Relaxed structures from a DFT study of these cases:
- butanethiol adsorbed on Co(0001), with a full layer of H in fcc hollows
- the reaction BuSH → SBu* + H* (by S-H scission; BuSH = butanethiol) on Co(0001), with a full layer of H in fcc hollows
- the reaction BuSH → SH* + C4H9* (BuSH = butanethiol) on Co(0001), with a full layer of H in fcc hollows

They can include metastable forms and reference structures, such as a clean host or a free molecule. Learned potentials proposed many of the starting structures, and made any amorphous part.

A slab (C4Co64H26S, net moment 113.7 μB), relaxed in r2SCAN+rVV10 with the first 32 atoms held:
95
Lattice="9.8533 0 0 -4.9267 8.5332 0 0 0 27.5" pbc="T T F"
Co 0 1.422 6
Co 2.463 1.422 6
Co 4.927 1.422 6
Co 7.39 1.422 6
Co -1.232 3.556 6
Co 1.232 3.556 6
Co 3.695 3.556 6
Co 6.158 3.556 6
Co -2.463 5.689 6
Co 0 5.689 6
Co 2.463 5.689 6
Co 4.927 5.689 6
Co -3.695 7.822 6
Co -1.232 7.822 6
Co 1.232 7.822 6
Co 3.695 7.822 6
Co 1.232 0.711 8.001
Co 3.695 0.711 8.001
Co 6.158 0.711 8.001
Co 8.622 0.711 8.001
Co 0 2.844 8.001
Co 2.463 2.844 8.001
Co 4.927 2.844 8.001
Co 7.39 2.844 8.001
Co -1.232 4.978 8.001
Co 1.232 4.978 8.001
Co 3.695 4.978 8.001
Co 6.158 4.978 8.001
Co -2.463 7.111 8.001
Co 0 7.111 8.001
Co 2.463 7.111 8.001
Co 4.927 7.111 8.001
Co -0.004 1.425 10.054
Co 2.46 1.425 10.056
Co 4.923 1.424 10.056
Co 7.385 1.424 10.057
Co -1.237 3.558 10.053
Co 1.229 3.558 10.055
Co 3.691 3.557 10.054
Co 6.154 3.557 10.055
Co -2.468 5.692 10.053
Co -0.003 5.692 10.056
Co 2.459 5.692 10.054
Co 4.922 5.691 10.053
Co -3.699 7.824 10.053
Co -1.235 7.825 10.056
Co 1.228 7.825 10.056
Co 3.69 7.825 10.055
Co 1.234 0.713 12.03
Co 3.693 0.712 12.035
Co 6.157 0.714 12.041
Co 8.615 0.714 12.034
Co -0.003 2.848 12.032
Co 2.46 2.846 12.034
Co 4.927 2.846 12.037
Co 7.388 2.841 12.035
Co -1.231 4.98 12.029
Co 1.23 4.98 12.035
Co 3.693 4.977 12.032
Co 6.154 4.977 12.029
Co -2.466 7.114 12.034
Co -0.001 7.113 12.034
Co 2.46 7.114 12.038
Co 4.923 7.109 12.026
H -2.46 4.263 12.945
H -3.693 6.401 12.948
H 4.928 8.528 12.94
H 2.465 0 12.962
H 4.926 0 12.965
H -1.228 2.141 12.962
H 1.228 2.138 12.955
H 3.696 2.134 12.96
H 6.159 2.135 12.972
H 0.004 4.264 12.958
H 2.465 4.267 12.962
H 4.922 4.266 12.96
H -1.233 6.402 12.955
H 1.232 6.399 12.965
H 3.693 6.398 12.956
H 2.461 8.529 12.968
H 1.259 0.86 15.028
H 6.207 4.911 15.028
H 4.848 7.02 14.963
H -1.124 5.032 15.167
H -2.511 7.146 15.179
H -1.753 3.552 15.894
C 6.717 5.233 15.945
C 5.33 7.344 15.891
S 0.343 0.628 15.986
C -1.735 4.64 15.986
C -3.127 6.758 16.001
H 4.698 7.007 16.717
H 6.12 4.841 16.776
H -1.229 4.891 16.921
H -2.655 7.101 16.927

A slab (C4Co64H26S, net moment 113.6 μB), relaxed in r2SCAN+rVV10 with the first 32 atoms held:
95
Lattice="9.8533 0 0 -4.9267 8.5332 0 0 0 27.5" pbc="T T F"
Co 0 1.422 6
Co 2.463 1.422 6
Co 4.927 1.422 6
Co 7.39 1.422 6
Co -1.232 3.556 6
Co 1.232 3.556 6
Co 3.695 3.556 6
Co 6.158 3.556 6
Co -2.463 5.689 6
Co 0 5.689 6
Co 2.463 5.689 6
Co 4.927 5.689 6
Co -3.695 7.822 6
Co -1.232 7.822 6
Co 1.232 7.822 6
Co 3.695 7.822 6
Co 1.232 0.711 8.001
Co 3.695 0.711 8.001
Co 6.158 0.711 8.001
Co 8.622 0.711 8.001
Co 0 2.844 8.001
Co 2.463 2.844 8.001
Co 4.927 2.844 8.001
Co 7.39 2.844 8.001
Co -1.232 4.978 8.001
Co 1.232 4.978 8.001
Co 3.695 4.978 8.001
Co 6.158 4.978 8.001
Co -2.463 7.111 8.001
Co 0 7.111 8.001
Co 2.463 7.111 8.001
Co 4.927 7.111 8.001
Co -0.006 1.426 10.054
Co 2.458 1.426 10.055
Co 4.922 1.426 10.055
Co 7.384 1.426 10.058
Co -1.238 3.56 10.053
Co 1.227 3.559 10.054
Co 3.69 3.559 10.054
Co 6.153 3.559 10.055
Co -2.469 5.693 10.053
Co -0.005 5.693 10.055
Co 2.457 5.694 10.053
Co 4.92 5.692 10.053
Co -3.7 7.826 10.053
Co -1.237 7.826 10.055
Co 1.225 7.827 10.056
Co 3.689 7.827 10.055
Co 1.234 0.714 12.03
Co 3.693 0.713 12.034
Co 6.156 0.716 12.04
Co 8.615 0.714 12.036
Co -0.005 2.849 12.032
Co 2.46 2.848 12.032
Co 4.927 2.846 12.037
Co 7.387 2.842 12.036
Co -1.232 4.98 12.03
Co 1.229 4.981 12.035
Co 3.692 4.979 12.032
Co 6.154 4.979 12.029
Co -2.467 7.115 12.034
Co -0.002 7.114 12.033
Co 2.458 7.114 12.035
Co 4.923 7.11 12.025
H -2.462 4.265 12.946
H -3.695 6.401 12.95
H -4.922 8.528 12.94
H 2.466 0.003 12.961
H 4.925 0.001 12.963
H -1.229 2.143 12.963
H 1.227 2.138 12.953
H 3.694 2.134 12.958
H 6.159 2.137 12.973
H 0.003 4.266 12.959
H 2.463 4.268 12.961
H 4.922 4.267 12.959
H -1.233 6.403 12.954
H 1.231 6.4 12.964
H 3.691 6.402 12.952
H 2.456 8.529 12.965
H 1.164 0.877 15.034
H 6.202 4.938 15.021
H 4.804 7.021 14.959
H -1.137 5.105 15.184
H -2.558 7.192 15.207
H -1.742 3.61 15.903
C 6.695 5.262 15.947
C 5.27 7.348 15.894
S 0.256 0.63 15.996
C -1.745 4.698 15.998
C -3.178 6.786 16.017
H 4.634 6.996 16.71
H 6.097 4.849 16.767
H -1.252 4.956 16.937
H -2.725 7.128 16.953

A slab (C4Co64H26S, net moment 113.1 μB), relaxed in r2SCAN+rVV10 with the first 32 atoms held:
95
Lattice="9.8533 0 0 -4.9267 8.5332 0 0 0 27.5" pbc="T T F"
Co 0 1.422 6
Co 2.463 1.422 6
Co 4.927 1.422 6
Co 7.39 1.422 6
Co -1.232 3.556 6
Co 1.232 3.556 6
Co 3.695 3.556 6
Co 6.158 3.556 6
Co -2.463 5.689 6
Co 0 5.689 6
Co 2.463 5.689 6
Co 4.927 5.689 6
Co -3.695 7.822 6
Co -1.232 7.822 6
Co 1.232 7.822 6
Co 3.695 7.822 6
Co 1.232 0.711 8.001
Co 3.695 0.711 8.001
Co 6.158 0.711 8.001
Co 8.622 0.711 8.001
Co 0 2.844 8.001
Co 2.463 2.844 8.001
Co 4.927 2.844 8.001
Co 7.39 2.844 8.001
Co -1.232 4.978 8.001
Co 1.232 4.978 8.001
Co 3.695 4.978 8.001
Co 6.158 4.978 8.001
Co -2.463 7.111 8.001
Co 0 7.111 8.001
Co 2.463 7.111 8.001
Co 4.927 7.111 8.001
Co -0.022 1.41 10.019
Co 2.498 1.428 10.04
Co 4.938 1.416 10.04
Co -1.246 3.567 10.04
Co 1.252 3.582 10.038
Co 6.162 3.561 10.047
Co -2.466 5.69 10.049
Co -0.013 5.694 10.044
Co 2.463 5.704 10.036
Co 4.932 5.692 10.044
Co -3.693 7.806 10.044
Co -1.236 7.813 10.049
Co 7.388 1.423 10.057
Co 3.687 3.55 10.061
Co 1.23 7.822 10.058
Co 3.694 7.82 10.057
H 1.308 2.172 11.19
Co 1.216 0.647 11.98
Co 3.715 0.68 12.009
Co 6.151 0.714 12.046
Co 8.634 0.717 12.048
Co 4.947 2.833 11.994
Co -0.065 2.862 11.972
Co -1.243 4.983 12.032
Co 1.211 5.016 11.995
Co 3.699 4.997 11.984
Co 6.161 4.979 12.014
Co -2.463 7.103 12.039
Co 2.46 7.104 12.047
Co 7.373 2.828 12.065
Co 0.008 7.116 12.056
Co 4.907 7.105 12.064
Co 2.424 2.82 12.319
H 2.469 0.01 12.946
H 3.778 2.105 12.935
H 0.012 4.262 12.928
H 4.921 4.253 12.893
H 2.469 4.35 12.907
H 9.848 0.004 12.992
H -1.224 2.121 12.989
H 6.157 2.122 12.995
H 7.379 4.262 12.955
H -1.225 6.401 12.97
H 1.232 6.413 12.994
H 3.688 6.405 12.983
H 6.154 6.387 12.956
H 0.009 8.522 12.99
H 2.462 8.529 12.951
S 1.696 2.439 14.591
H 3.761 4.462 14.77
H 1.202 4.693 14.979
H 2.732 1.8 15.173
H 5.163 6.48 15.343
H 2.666 6.582 15.471
C 1.818 3.994 15.553
C 3.229 4.528 15.722
C 3.236 5.981 16.19
C 4.649 6.536 16.306
H 3.78 3.899 16.43
H 1.325 3.822 16.511
H 4.644 7.582 16.617
H 5.239 5.97 17.031
H 2.714 6.067 17.15

A slab (C4Co64H26S, net moment 113.7 μB), relaxed in r2SCAN+rVV10 with the first 32 atoms held:
95
Lattice="9.8533 0 0 -4.9267 8.5332 0 0 0 27.5" pbc="T T F"
Co 0 1.422 6
Co 2.463 1.422 6
Co 4.927 1.422 6
Co 7.39 1.422 6
Co -1.232 3.556 6
Co 1.232 3.556 6
Co 3.695 3.556 6
Co 6.158 3.556 6
Co -2.463 5.689 6
Co 0 5.689 6
Co 2.463 5.689 6
Co 4.927 5.689 6
Co -3.695 7.822 6
Co -1.232 7.822 6
Co 1.232 7.822 6
Co 3.695 7.822 6
Co 1.232 0.711 8.001
Co 3.695 0.711 8.001
Co 6.158 0.711 8.001
Co 8.622 0.711 8.001
Co 0 2.844 8.001
Co 2.463 2.844 8.001
Co 4.927 2.844 8.001
Co 7.39 2.844 8.001
Co -1.232 4.978 8.001
Co 1.232 4.978 8.001
Co 3.695 4.978 8.001
Co 6.158 4.978 8.001
Co -2.463 7.111 8.001
Co 0 7.111 8.001
Co 2.463 7.111 8.001
Co 4.927 7.111 8.001
Co -0.004 1.424 10.054
Co 2.46 1.425 10.056
Co 4.923 1.426 10.055
Co 7.386 1.425 10.054
Co -1.236 3.558 10.054
Co 1.228 3.558 10.054
Co 3.692 3.558 10.056
Co 6.154 3.558 10.055
Co -2.468 5.691 10.054
Co -0.003 5.692 10.055
Co 2.46 5.691 10.056
Co 4.923 5.691 10.056
Co -3.699 7.825 10.055
Co -1.235 7.824 10.054
Co 1.228 7.825 10.056
Co 3.691 7.824 10.054
Co 1.231 0.714 12.031
Co 3.698 0.714 12.033
Co 6.155 0.712 12.034
Co 8.616 0.713 12.03
Co -0.002 2.847 12.031
Co 2.464 2.847 12.035
Co 4.922 2.846 12.037
Co 7.388 2.845 12.03
Co -1.232 4.98 12.028
Co 1.231 4.98 12.034
Co 3.693 4.978 12.037
Co 6.154 4.983 12.037
Co -2.467 7.108 12.03
Co -0.001 7.114 12.036
Co 2.461 7.111 12.036
Co 4.925 7.106 12.034
H -2.464 4.269 12.949
H -2.448 8.525 12.943
H 4.915 8.526 12.941
H 4.928 0 12.966
H 7.389 0.001 12.96
H -1.226 2.131 12.952
H 1.234 2.145 12.953
H 3.69 2.131 12.967
H 6.156 2.132 12.959
H 0.002 4.268 12.953
H 2.461 4.266 12.965
H 4.93 4.265 12.967
H -3.693 6.405 12.97
H -1.232 6.404 12.954
H 1.231 6.398 12.966
H 3.696 6.4 12.965
H 8.631 0.707 15.056
H 0.056 2.87 15.071
H 7.412 2.922 15.089
H -1.164 5.107 15.146
S 0.946 0.144 15.739
C 9.216 1.027 15.924
C -0.511 2.54 15.95
C 7.983 3.232 15.973
C -1.749 4.75 15.998
H -2.726 5.235 15.954
H 1.534 0.656 16.835
H 8.702 0.655 16.813
H 0.076 2.844 16.824
H 7.409 2.889 16.841
H -1.245 5.089 16.907

A slab (C4Co64H26S, net moment 113.1 μB), relaxed in r2SCAN+rVV10 with the first 32 atoms held:
95
Lattice="9.8533 0 0 -4.9267 8.5332 0 0 0 27.5" pbc="T T F"
Co 0 1.422 6
Co 2.463 1.422 6
Co 4.927 1.422 6
Co 7.39 1.422 6
Co -1.232 3.556 6
Co 1.232 3.556 6
Co 3.695 3.556 6
Co 6.158 3.556 6
Co -2.463 5.689 6
Co 0 5.689 6
Co 2.463 5.689 6
Co 4.927 5.689 6
Co -3.695 7.822 6
Co -1.232 7.822 6
Co 1.232 7.822 6
Co 3.695 7.822 6
Co 1.232 0.711 8.001
Co 3.695 0.711 8.001
Co 6.158 0.711 8.001
Co 8.622 0.711 8.001
Co 0 2.844 8.001
Co 2.463 2.844 8.001
Co 4.927 2.844 8.001
Co 7.39 2.844 8.001
Co -1.232 4.978 8.001
Co 1.232 4.978 8.001
Co 3.695 4.978 8.001
Co 6.158 4.978 8.001
Co -2.463 7.111 8.001
Co 0 7.111 8.001
Co 2.463 7.111 8.001
Co 4.927 7.111 8.001
Co -0.016 1.39 10.039
Co 2.472 1.392 10.038
Co 4.932 1.433 10.045
Co 7.38 1.431 10.05
Co -1.251 3.563 10.042
Co 1.228 3.581 10.018
Co 3.707 3.563 10.042
Co 6.156 3.559 10.049
Co -2.468 5.683 10.045
Co 4.924 5.686 10.048
Co -1.223 7.815 10.034
Co 3.678 7.816 10.04
Co -0.006 5.691 10.057
Co 2.461 5.691 10.058
Co -3.7 7.833 10.061
Co 1.228 7.825 10.058
H 1.229 2.044 11.192
Co 3.737 0.71 11.994
Co 8.586 0.713 12.012
Co 7.38 2.848 12.038
Co -0.053 2.891 11.978
Co 2.503 2.889 11.976
Co 4.936 2.855 12.037
Co 1.226 4.968 12.049
Co 6.152 4.977 12.017
Co -2.453 7.099 11.984
Co -0.004 7.116 12.043
Co 2.463 7.117 12.046
Co 4.909 7.105 11.994
Co 6.158 0.704 12.053
Co -1.226 4.997 12.062
Co 3.693 4.999 12.06
Co 1.228 0.756 12.327
H 3.694 2.128 12.923
H -3.703 6.413 12.896
H -2.387 8.485 12.909
H 4.862 8.479 12.947
H -1.219 2.125 12.95
H 6.155 2.127 12.973
H -2.472 4.282 12.952
H 0.014 4.265 12.997
H 2.455 4.275 12.979
H 4.934 4.278 12.967
H -1.222 6.406 12.978
H 1.23 6.405 12.958
H 3.687 6.408 12.981
H 0.014 8.528 12.985
H 2.452 8.53 12.988
S 1.286 1.578 14.595
H -2.85 7.321 14.768
H 3.5 0.925 14.968
H 0.228 1.003 15.206
H -1.751 5.126 15.35
C 2.595 0.72 15.547
H -0.466 7.273 15.473
C -2.539 7.76 15.72
C -1.267 7.061 16.191
C -1.454 5.554 16.31
H -3.357 7.578 16.428
H 2.688 1.236 16.504
H -0.531 5.061 16.62
H -2.23 5.309 17.039
H -0.943 7.481 17.15

A slab (C4Co64H26S, net moment 113.7 μB), relaxed in r2SCAN+rVV10 with the first 32 atoms held:
95
Lattice="9.8533 0 0 -4.9267 8.5332 0 0 0 27.5" pbc="T T F"
Co 0 1.422 6
Co 2.463 1.422 6
Co 4.927 1.422 6
Co 7.39 1.422 6
Co -1.232 3.556 6
Co 1.232 3.556 6
Co 3.695 3.556 6
Co 6.158 3.556 6
Co -2.463 5.689 6
Co 0 5.689 6
Co 2.463 5.689 6
Co 4.927 5.689 6
Co -3.695 7.822 6
Co -1.232 7.822 6
Co 1.232 7.822 6
Co 3.695 7.822 6
Co 1.232 0.711 8.001
Co 3.695 0.711 8.001
Co 6.158 0.711 8.001
Co 8.622 0.711 8.001
Co 0 2.844 8.001
Co 2.463 2.844 8.001
Co 4.927 2.844 8.001
Co 7.39 2.844 8.001
Co -1.232 4.978 8.001
Co 1.232 4.978 8.001
Co 3.695 4.978 8.001
Co 6.158 4.978 8.001
Co -2.463 7.111 8.001
Co 0 7.111 8.001
Co 2.463 7.111 8.001
Co 4.927 7.111 8.001
Co -0.005 1.426 10.056
Co 2.459 1.425 10.056
Co 4.922 1.426 10.055
Co 7.385 1.426 10.057
Co -1.237 3.558 10.057
Co 1.226 3.559 10.056
Co 3.69 3.557 10.053
Co 6.154 3.559 10.056
Co -2.468 5.692 10.055
Co -0.006 5.692 10.057
Co 2.458 5.692 10.053
Co 4.922 5.691 10.053
Co -3.698 7.826 10.053
Co -1.236 7.825 10.054
Co 1.226 7.826 10.056
Co 3.689 7.826 10.052
Co 1.23 0.717 12.032
Co 3.696 0.713 12.03
Co 6.155 0.714 12.037
Co 8.615 0.715 12.033
Co -0.002 2.846 12.041
Co 2.459 2.844 12.033
Co 4.925 2.846 12.034
Co 7.389 2.844 12.039
Co -1.234 4.979 12.037
Co 1.227 4.98 12.034
Co 3.693 4.977 12.025
Co 6.156 4.981 12.036
Co -2.465 7.11 12.034
Co -0.003 7.113 12.036
Co 2.459 7.114 12.031
Co 4.926 7.111 12.023
H 3.699 6.401 12.943
H -2.451 8.53 12.945
H 4.919 8.529 12.941
H 4.925 0.001 12.964
H 7.389 0 12.962
H -1.228 2.13 12.969
H 1.233 2.141 12.966
H 3.693 2.13 12.955
H 6.156 2.134 12.967
H 0.001 4.268 12.967
H 2.463 4.265 12.951
H 4.924 4.268 12.957
H 7.388 4.267 12.964
H -3.695 6.408 12.961
H -1.235 6.402 12.965
H 1.232 6.4 12.961
H 2.756 5.59 15.05
H 3.889 7.837 14.992
H -3.23 7.834 15.051
H 4.122 3.468 15.243
H 5.254 5.732 15.223
H 2.513 3.288 15.945
C 4.417 7.583 15.916
S 1.04 0.004 15.991
C 3.464 3.815 16.045
C 3.279 5.326 15.976
C 4.604 6.08 16.037
H 3.819 7.969 16.745
H 2.632 5.659 16.795
H 3.916 3.516 16.993
H 5.13 5.85 16.969

A slab (Co64H16, net moment 113.7 μB), relaxed in r2SCAN+rVV10 with the first 32 atoms held:
80
Lattice="9.8533 0 0 -4.9267 8.5332 0 0 0 27.5" pbc="T T F"
Co 0 1.422 6
Co 2.463 1.422 6
Co 4.927 1.422 6
Co 7.39 1.422 6
Co -1.232 3.556 6
Co 1.232 3.556 6
Co 3.695 3.556 6
Co 6.158 3.556 6
Co -2.463 5.689 6
Co 0 5.689 6
Co 2.463 5.689 6
Co 4.927 5.689 6
Co -3.695 7.822 6
Co -1.232 7.822 6
Co 1.232 7.822 6
Co 3.695 7.822 6
Co 1.232 0.711 8.001
Co 3.695 0.711 8.001
Co 6.158 0.711 8.001
Co 8.622 0.711 8.001
Co 0 2.844 8.001
Co 2.463 2.844 8.001
Co 4.927 2.844 8.001
Co 7.39 2.844 8.001
Co -1.232 4.978 8.001
Co 1.232 4.978 8.001
Co 3.695 4.978 8.001
Co 6.158 4.978 8.001
Co -2.463 7.111 8.001
Co 0 7.111 8.001
Co 2.463 7.111 8.001
Co 4.927 7.111 8.001
Co -0.006 1.425 10.055
Co 2.458 1.425 10.056
Co 4.921 1.425 10.055
Co 7.384 1.426 10.057
Co -1.237 3.559 10.054
Co 1.226 3.559 10.056
Co 3.689 3.559 10.054
Co 6.153 3.559 10.056
Co -2.469 5.692 10.055
Co -0.006 5.692 10.056
Co 2.458 5.692 10.055
Co 4.921 5.692 10.056
Co -3.701 7.825 10.055
Co -1.238 7.825 10.056
Co 1.226 7.826 10.055
Co 3.689 7.826 10.055
Co 1.232 0.715 12.033
Co 3.69 0.711 12.033
Co 6.156 0.714 12.037
Co 8.616 0.714 12.032
Co -0.002 2.847 12.037
Co 2.458 2.846 12.032
Co 4.926 2.847 12.035
Co 7.386 2.844 12.033
Co -1.232 4.98 12.032
Co 1.228 4.979 12.034
Co 3.694 4.98 12.035
Co 6.153 4.981 12.034
Co -2.467 7.114 12.037
Co -0.003 7.113 12.032
Co 2.461 7.113 12.035
Co 4.924 7.11 12.032
H 0 0 12.952
H 4.927 0.001 12.959
H -1.23 2.135 12.961
H 1.229 2.133 12.964
H 3.695 2.134 12.955
H 6.157 2.133 12.965
H -2.464 4.268 12.954
H -0.001 4.266 12.963
H 2.464 4.268 12.958
H 4.925 4.267 12.964
H -3.694 6.402 12.962
H -1.234 6.401 12.959
H 1.232 6.401 12.959
H 3.694 6.4 12.962
H -2.465 8.532 12.965
H 2.462 8.532 12.963

A slab (Co64H16, net moment 113.6 μB), relaxed in r2SCAN+rVV10 with the first 32 atoms held:
80
Lattice="9.8533 0 0 -4.9267 8.5332 0 0 0 27.5" pbc="T T F"
Co 0 1.422 6
Co 2.463 1.422 6
Co 4.927 1.422 6
Co 7.39 1.422 6
Co -1.232 3.556 6
Co 1.232 3.556 6
Co 3.695 3.556 6
Co 6.158 3.556 6
Co -2.463 5.689 6
Co 0 5.689 6
Co 2.463 5.689 6
Co 4.927 5.689 6
Co -3.695 7.822 6
Co -1.232 7.822 6
Co 1.232 7.822 6
Co 3.695 7.822 6
Co 1.232 0.711 8.001
Co 3.695 0.711 8.001
Co 6.158 0.711 8.001
Co 8.622 0.711 8.001
Co 0 2.844 8.001
Co 2.463 2.844 8.001
Co 4.927 2.844 8.001
Co 7.39 2.844 8.001
Co -1.232 4.978 8.001
Co 1.232 4.978 8.001
Co 3.695 4.978 8.001
Co 6.158 4.978 8.001
Co -2.463 7.111 8.001
Co 0 7.111 8.001
Co 2.463 7.111 8.001
Co 4.927 7.111 8.001
Co -0.038 1.405 10.016
Co 2.496 1.404 10.016
Co 1.228 3.598 10.017
Co 4.93 1.424 10.06
Co 7.381 1.424 10.059
Co -1.249 3.566 10.055
Co 3.707 3.566 10.054
Co 6.155 3.558 10.062
Co -2.467 5.691 10.062
Co -0.006 5.697 10.059
Co 2.463 5.696 10.06
Co 4.924 5.691 10.062
Co -3.697 7.808 10.055
Co -1.231 7.819 10.06
Co 1.229 7.825 10.061
Co 3.689 7.82 10.06
H 1.233 2.132 11.097
Co 1.23 0.672 12.004
Co 6.156 0.709 12.039
Co 4.927 2.838 12.046
Co 7.387 2.838 12.048
Co -0.037 2.866 12.002
Co 2.496 2.866 12.002
Co -1.227 4.984 12.047
Co 3.688 4.984 12.048
Co 6.156 4.979 12.035
Co -2.457 7.115 12.046
Co 0.002 7.114 12.039
Co 2.458 7.113 12.038
Co 4.918 7.115 12.049
Co 3.682 0.718 12.059
Co 8.633 0.719 12.059
Co 1.23 4.966 12.059
H 0.006 0.024 12.991
H 2.46 0.024 12.989
H 4.927 -0.001 12.969
H -1.206 2.125 12.989
H 3.674 2.125 12.986
H 6.16 2.124 12.975
H 0.021 4.248 12.989
H 2.445 4.249 12.989
H 4.936 4.271 12.957
H 7.382 4.272 12.958
H -1.222 6.404 12.973
H 1.233 6.401 12.968
H 3.686 6.406 12.974
H 6.159 6.389 12.957
H 2.464 8.532 12.965

A slab (C4Co64H26S, net moment 112.2 μB), relaxed in r2SCAN+rVV10 with the first 32 atoms held:
95
Lattice="9.8533 0 0 -4.9267 8.5332 0 0 0 27.5" pbc="T T F"
Co 0 1.422 6
Co 2.463 1.422 6
Co 4.927 1.422 6
Co 7.39 1.422 6
Co -1.232 3.556 6
Co 1.232 3.556 6
Co 3.695 3.556 6
Co 6.158 3.556 6
Co -2.463 5.689 6
Co 0 5.689 6
Co 2.463 5.689 6
Co 4.927 5.689 6
Co -3.695 7.822 6
Co -1.232 7.822 6
Co 1.232 7.822 6
Co 3.695 7.822 6
Co 1.232 0.711 8.001
Co 3.695 0.711 8.001
Co 6.158 0.711 8.001
Co 8.622 0.711 8.001
Co 0 2.844 8.001
Co 2.463 2.844 8.001
Co 4.927 2.844 8.001
Co 7.39 2.844 8.001
Co -1.232 4.978 8.001
Co 1.232 4.978 8.001
Co 3.695 4.978 8.001
Co 6.158 4.978 8.001
Co -2.463 7.111 8.001
Co 0 7.111 8.001
Co 2.463 7.111 8.001
Co 4.927 7.111 8.001
Co -0.006 1.392 10.036
Co 2.476 1.405 10.049
Co 4.939 1.433 10.003
Co 7.373 1.438 10.022
Co -1.243 3.558 10.034
Co 1.245 3.571 10.037
Co 3.676 3.555 10.048
Co 6.156 3.566 10.018
Co -2.466 5.692 10.049
Co -0.008 5.688 10.041
Co 2.459 5.7 10.034
Co 4.926 5.698 10.046
Co -1.234 7.806 10.039
Co 3.684 7.814 10.045
Co -3.699 7.832 10.065
Co 1.224 7.822 10.053
H 1.278 2.016 11.2
Co 3.786 0.702 11.937
Co 8.541 0.714 11.97
Co -0.046 2.871 11.984
Co 4.946 2.86 11.961
Co 7.362 2.869 12.027
Co 6.162 4.936 11.989
Co 1.226 5.01 11.982
Co 3.688 5.008 12.003
Co -2.451 7.091 12.03
Co 4.899 7.12 12.036
Co 6.159 0.687 12.08
Co -1.256 5.008 12.066
Co -0.022 7.119 12.081
Co 2.47 7.124 12.063
Co 2.426 2.846 12.208
Co 1.23 0.703 12.377
H 2.615 0.064 12.889
H 3.741 2.146 12.86
H 6.157 2.129 12.939
H 8.572 2.129 12.895
H -0.023 4.312 12.909
H 2.501 4.292 12.942
H 4.912 4.279 12.903
H 6.138 6.265 12.895
H 4.937 0.004 13.03
H 9.701 0.149 12.976
H 7.383 4.269 12.983
H -1.227 6.393 13.037
H 1.232 6.425 12.958
H 3.675 6.389 12.995
H 2.463 8.528 13.023
H -3.715 7.868 13.127
S 1.439 2.109 14.103
H 4.323 2.941 14.814
H 3.249 0.746 14.957
C 2.719 1.619 15.344
H 2.33 4.378 15.369
H 4.64 5.334 15.459
C 3.687 2.742 15.683
C 3.039 4.044 16.134
H 2.141 1.315 16.22
C 4.074 5.135 16.374
H 4.356 2.371 16.47
H 3.606 6.07 16.685
H 2.451 3.869 17.042
H 4.789 4.842 17.147

A slab (Co64H16, net moment 113.6 μB), relaxed in r2SCAN+rVV10 with the first 32 atoms held:
80
Lattice="9.8533 0 0 -4.9267 8.5332 0 0 0 27.5" pbc="T T F"
Co 0 1.422 6
Co 2.463 1.422 6
Co 4.927 1.422 6
Co 7.39 1.422 6
Co -1.232 3.555 6
Co 1.232 3.555 6
Co 3.695 3.555 6
Co 6.158 3.555 6
Co -2.463 5.689 6
Co 0 5.689 6
Co 2.463 5.689 6
Co 4.927 5.689 6
Co -3.695 7.822 6
Co -1.232 7.822 6
Co 1.232 7.822 6
Co 3.695 7.822 6
Co 1.232 0.711 8.001
Co 3.695 0.711 8.001
Co 6.158 0.711 8.001
Co 8.622 0.711 8.001
Co 0 2.844 8.001
Co 2.463 2.844 8.001
Co 4.927 2.844 8.001
Co 7.39 2.844 8.001
Co -1.232 4.978 8.001
Co 1.232 4.978 8.001
Co 3.695 4.978 8.001
Co 6.158 4.978 8.001
Co -2.463 7.111 8.001
Co 0 7.111 8.001
Co 2.463 7.111 8.001
Co 4.927 7.111 8.001
Co 0.032 1.404 10.015
Co 7.351 1.405 10.017
Co -1.236 3.599 10.016
Co 2.466 1.424 10.06
Co 4.916 1.424 10.059
Co 1.242 3.566 10.056
Co 3.691 3.559 10.062
Co 6.141 3.566 10.055
Co -2.47 5.697 10.059
Co -0.001 5.697 10.061
Co 2.459 5.691 10.062
Co 4.922 5.691 10.062
Co -3.695 7.819 10.06
Co -1.236 7.825 10.061
Co 1.224 7.82 10.061
Co 3.691 7.808 10.056
H -1.229 2.134 11.092
Co 3.695 0.709 12.039
Co 8.619 0.675 12.005
Co 2.463 2.837 12.047
Co 4.922 2.841 12.046
Co 0.03 2.865 12.007
Co 7.355 2.865 12
Co 1.224 4.984 12.047
Co 3.692 4.98 12.036
Co 6.159 4.985 12.047
Co -2.462 7.112 12.04
Co -0.007 7.115 12.041
Co 2.455 7.114 12.048
Co 4.933 7.113 12.047
Co 1.218 0.72 12.058
Co 6.167 0.717 12.058
Co -1.232 4.968 12.057
H -0.004 0.021 12.986
H 2.463 0 12.965
H 7.397 0.024 12.989
H 1.21 2.126 12.991
H 3.696 2.123 12.975
H 6.183 2.127 12.984
H -2.446 4.249 12.982
H -0.019 4.248 12.991
H 2.472 4.271 12.957
H 4.917 4.273 12.961
H -3.685 6.405 12.977
H -1.23 6.402 12.972
H 1.221 6.407 12.971
H 3.696 6.391 12.958
H 0 8.531 12.972
